Relaxed surfaces of Ta2MoN2 (P4/nmm)

Miller indices refer to the conventional cell with roughly a = 3.1 Å, c = 12.2 Å. A slab's termination, or an adsorbate's site, needn't be the most stable one. Unless it was free, the lattice is the bulk crystal's, which may come from another functional.

A (001) slab (2 Mo, 4 N and 4 Ta atoms), relaxed in RPBE with the first 4 atoms held:
10
Lattice="3.0998 0 0 0 3.0998 0 0 0 25.4074" pbc="T T F"
N 0.775 0.775 6.184
Ta 2.325 2.325 6.577
Mo 0.775 0.775 8.403
Mo 2.325 2.325 9.927
Ta 0.775 0.775 11.783
N 2.325 2.325 12.115
N 0.775 0.775 14.129
Ta 2.325 2.325 14.379
Ta 0.775 0.775 16.318
N 2.325 2.325 16.731

A (001) slab with C added as an adsorbate (1 C, 8 Mo, 16 N and 16 Ta atoms), relaxed in RPBE with the first 16 atoms held:
41
Lattice="6.1997 0 0 0 6.1997 0 0 0 25.4074" pbc="T T F"
N 0.775 0.775 6.184
N 3.875 0.775 6.184
N 0.775 3.875 6.184
N 3.875 3.875 6.184
Ta 2.325 2.325 6.577
Ta 5.425 2.325 6.577
Ta 2.325 5.425 6.577
Ta 5.425 5.425 6.577
Mo 0.775 0.775 8.403
Mo 3.875 0.775 8.403
Mo 0.775 3.875 8.403
Mo 3.875 3.875 8.403
Mo 2.325 2.325 9.927
Mo 5.425 2.325 9.927
Mo 2.325 5.425 9.927
Mo 5.425 5.425 9.927
Ta 0.787 0.772 11.784
Ta 3.865 0.779 11.781
Ta 0.786 3.878 11.785
Ta 3.866 3.871 11.781
N 2.326 2.326 12.124
N 5.423 2.325 12.095
N 2.334 5.424 12.128
N 5.42 5.425 12.083
N 0.781 0.746 14.113
N 0.766 3.901 14.118
N 3.864 0.802 14.156
N 3.879 3.85 14.164
Ta 5.453 2.313 14.331
Ta 5.385 5.438 14.315
Ta 2.308 2.325 14.409
Ta 2.331 5.422 14.402
Ta 0.811 0.77 16.322
Ta 0.81 3.881 16.322
Ta 3.814 0.702 16.448
N 5.352 2.326 16.528
Ta 3.809 3.944 16.452
N 5.486 5.42 16.5
N 2.333 2.323 16.77
C 2.1 5.422 17.153
N 3.281 5.426 17.84

A (001) slab (8 Mo, 16 N and 16 Ta atoms), relaxed in RPBE with the first 16 atoms held:
40
Lattice="6.1997 0 0 0 6.1997 0 0 0 25.4074" pbc="T T F"
N 0.775 0.775 6.184
N 3.875 0.775 6.184
N 0.775 3.875 6.184
N 3.875 3.875 6.184
Ta 2.325 2.325 6.577
Ta 5.425 2.325 6.577
Ta 2.325 5.425 6.577
Ta 5.425 5.425 6.577
Mo 0.775 0.775 8.403
Mo 3.875 0.775 8.403
Mo 0.775 3.875 8.403
Mo 3.875 3.875 8.403
Mo 2.325 2.325 9.927
Mo 5.425 2.325 9.927
Mo 2.325 5.425 9.927
Mo 5.425 5.425 9.927
Ta 0.775 0.776 11.796
Ta 3.869 0.784 11.787
Ta 0.775 3.874 11.796
Ta 3.869 3.865 11.787
N 2.327 2.325 12.12
N 5.414 2.325 12.118
N 2.338 5.425 12.102
N 5.411 5.425 12.108
N 0.774 0.746 14.076
N 0.774 3.903 14.077
N 3.879 0.815 14.166
N 3.879 3.835 14.169
Ta 2.331 2.323 14.39
Ta 5.469 2.324 14.423
Ta 2.352 5.425 14.398
Ta 5.34 5.426 14.361
Ta 0.737 0.834 16.261
Ta 0.736 3.818 16.261
Ta 3.759 0.67 16.581
Ta 3.758 3.976 16.579
N 5.574 5.425 16.565
N 2.278 2.325 16.747
N 5.253 2.325 16.728
N 3.212 5.423 17.779

A (001) slab with O added as an adsorbate (8 Mo, 16 N, 1 O and 16 Ta atoms), relaxed in RPBE with the first 16 atoms held:
41
Lattice="6.1997 0 0 0 6.1997 0 0 0 25.4074" pbc="T T F"
N 0.775 0.775 6.184
N 3.875 0.775 6.184
N 0.775 3.875 6.184
N 3.875 3.875 6.184
Ta 2.325 2.325 6.577
Ta 5.425 2.325 6.577
Ta 2.325 5.425 6.577
Ta 5.425 5.425 6.577
Mo 0.775 0.775 8.403
Mo 3.875 0.775 8.403
Mo 0.775 3.875 8.403
Mo 3.875 3.875 8.403
Mo 2.325 2.325 9.927
Mo 5.425 2.325 9.927
Mo 2.325 5.425 9.927
Mo 5.425 5.425 9.927
Ta 0.776 0.774 11.8
Ta 3.88 0.772 11.78
Ta 0.778 3.869 11.78
Ta 3.882 3.867 11.794
N 2.323 2.319 12.111
N 5.431 2.319 12.125
N 2.324 5.426 12.099
N 5.43 5.426 12.111
N 0.79 0.76 14.117
N 3.875 0.784 14.129
N 0.766 3.875 14.129
N 3.868 3.882 14.069
Ta 2.332 2.332 14.387
Ta 5.419 2.331 14.402
Ta 2.329 5.42 14.375
Ta 5.417 5.418 14.387
Ta 3.957 0.712 16.312
Ta 4.014 3.735 16.322
Ta 0.838 3.793 16.312
N 2.355 2.22 16.636
N 2.336 5.413 16.555
N 5.529 5.394 16.636
N 5.524 2.226 16.735
Ta 0.814 0.736 17.2
O 0.861 0.689 18.934

A (001) slab (8 Mo, 16 N and 16 Ta atoms), relaxed in RPBE with the first 16 atoms held:
40
Lattice="6.1997 0 0 0 6.1997 0 0 0 25.4074" pbc="T T F"
N 0.775 0.775 6.184
N 3.875 0.775 6.184
N 0.775 3.875 6.184
N 3.875 3.875 6.184
Ta 2.325 2.325 6.577
Ta 5.425 2.325 6.577
Ta 2.325 5.425 6.577
Ta 5.425 5.425 6.577
Mo 0.775 0.775 8.403
Mo 3.875 0.775 8.403
Mo 0.775 3.875 8.403
Mo 3.875 3.875 8.403
Mo 2.325 2.325 9.927
Mo 5.425 2.325 9.927
Mo 2.325 5.425 9.927
Mo 5.425 5.425 9.927
Ta 0.775 0.775 11.726
Ta 3.875 0.775 11.809
Ta 0.775 3.875 11.809
Ta 3.874 3.875 11.808
N 2.339 2.339 12.136
N 5.411 2.339 12.135
N 2.338 5.411 12.136
N 5.411 5.411 12.136
N 0.775 0.775 13.804
N 3.875 0.776 14.202
N 0.774 3.875 14.202
N 3.875 3.875 14.327
Ta 2.225 2.227 14.453
Ta 5.523 2.226 14.453
Ta 2.227 5.523 14.453
Ta 5.523 5.525 14.453
Ta 3.871 0.775 16.403
Ta 0.775 3.878 16.403
Ta 3.872 3.878 16.426
Ta 0.774 0.776 16.665
N 2.34 2.344 16.812
N 5.406 2.344 16.807
N 2.339 5.41 16.819
N 5.406 5.41 16.812
